Relaxed point defects in CuAlSiGeP4 (I-4)

Each is one defect in a periodic cell, named by the atoms that it adds and removes. Nearby atoms may have rearranged, and its site needn't be the most stable one. Unless it was free, the lattice is the bulk crystal's, which may come from another functional.

One interstitial H atom (Al6Cu6Ge6HP24Si6, charge +1), loosely relaxed in r2SCAN:
49
Lattice="2.6772 -8.0316 -5.2831 2.6772 8.0316 -5.2831 8.0316 -2.6772 5.2831" pbc="T T T"
Al 5.433 -2.686 -7.879
P 3.939 -3.991 -6.579
P 6.782 -1.271 -6.572
P 3.943 1.348 -6.565
Ge 5.375 -5.296 -5.282
Cu 2.676 -2.646 -5.269
Cu 8.029 -2.643 -5.273
Ge 5.352 0.025 -5.264
Cu 2.672 2.702 -5.273
H 12.388 -3.065 -4.639
P 6.688 -3.902 -3.963
P 4.04 -1.393 -3.974
P 9.38 -1.383 -3.978
P 6.675 1.44 -3.97
P 4.043 3.959 -3.99
P 4.08 -6.696 -3.933
P 11.833 -4.058 -3.808
Al 2.696 0.032 -2.651
Si 5.379 -8.008 -2.629
Al 2.676 -5.313 -2.62
Al 8.024 -5.326 -2.628
Si 5.356 -2.655 -2.633
Al 8.017 0.02 -2.641
Si 5.347 2.693 -2.645
Si 10.612 -2.602 -2.54
P 9.437 -9.292 -1.336
P 6.627 -6.694 -1.284
P 4.106 -3.977 -1.29
P 1.309 -1.381 -1.338
P 6.61 -1.334 -1.294
P 4.092 1.388 -1.293
P 9.45 1.368 -1.307
P 6.59 4.035 -1.306
P 9.405 -3.969 -1.25
Cu 0.324 0.275 -0.271
Ge 7.96 2.643 -0.064
Ge 8.043 -7.999 0.019
Cu 5.358 -5.343 0.009
Ge 2.702 -2.662 0.008
Ge 7.998 -2.642 0.034
Cu 5.345 0.018 0.002
P 9.359 -6.591 1.317
P 6.695 -4.076 1.318
P 4.001 -1.238 1.313
P 9.353 -1.237 1.311
P 6.688 1.279 1.309
Si 8.021 -5.338 2.633
Al 5.348 -2.659 2.638
Si 8.05 0.047 2.624

One interstitial H atom (Al6Cu6Ge6HP24Si6, charge -1), loosely relaxed in r2SCAN:
49
Lattice="2.6772 -8.0316 -5.2831 2.6772 8.0316 -5.2831 8.0316 -2.6772 5.2831" pbc="T T T"
Al 5.213 -2.804 -7.987
Si 8.012 -0.038 -7.918
P 6.724 -1.39 -6.645
P 3.97 1.289 -6.634
P 3.953 -4.002 -6.395
Cu 2.723 2.627 -5.352
Cu 8.031 -2.678 -5.302
Ge 5.365 -0.035 -5.317
Cu 8.027 2.669 -5.279
Ge 5.338 5.345 -5.275
Ge 5.38 -5.359 -5.223
Cu 2.647 -2.637 -5.185
P 4.041 -6.793 -3.981
P 12.013 -3.917 -4.006
P 9.394 -1.413 -4
P 6.671 1.392 -3.988
P 4.035 3.892 -4.003
P 6.701 -3.926 -3.942
P 4.048 -1.392 -3.94
Al 2.692 -5.358 -2.666
Si 10.704 -2.687 -2.667
Al 8.046 -0.002 -2.652
Si 5.361 2.674 -2.66
Al 8.013 -5.356 -2.608
Si 5.362 -2.673 -2.626
Al 2.676 0.003 -2.619
Si 10.687 2.664 -2.635
P 9.534 -9.238 -1.419
P 6.595 -6.743 -1.294
P 4.09 -3.997 -1.303
P 9.454 -4 -1.291
P 1.248 -1.366 -1.297
P 6.631 -1.358 -1.291
P 4.092 1.378 -1.3
P 9.434 1.355 -1.288
P 6.629 4.015 -1.346
Ge 8.072 -8.063 -0.05
Cu 10.678 -10.666 -0.045
Ge 8.044 -2.683 0.018
Cu 5.34 -0.005 -0.006
Ge 7.99 2.694 0.001
P 9.323 -6.63 1.323
P 6.702 -4.093 1.306
P 3.993 -1.271 1.301
P 9.416 -1.298 1.273
P 6.643 1.304 1.29
H 9.263 1.3 1.641
Si 8.283 0.283 2.464
Al 5.404 -2.627 2.656
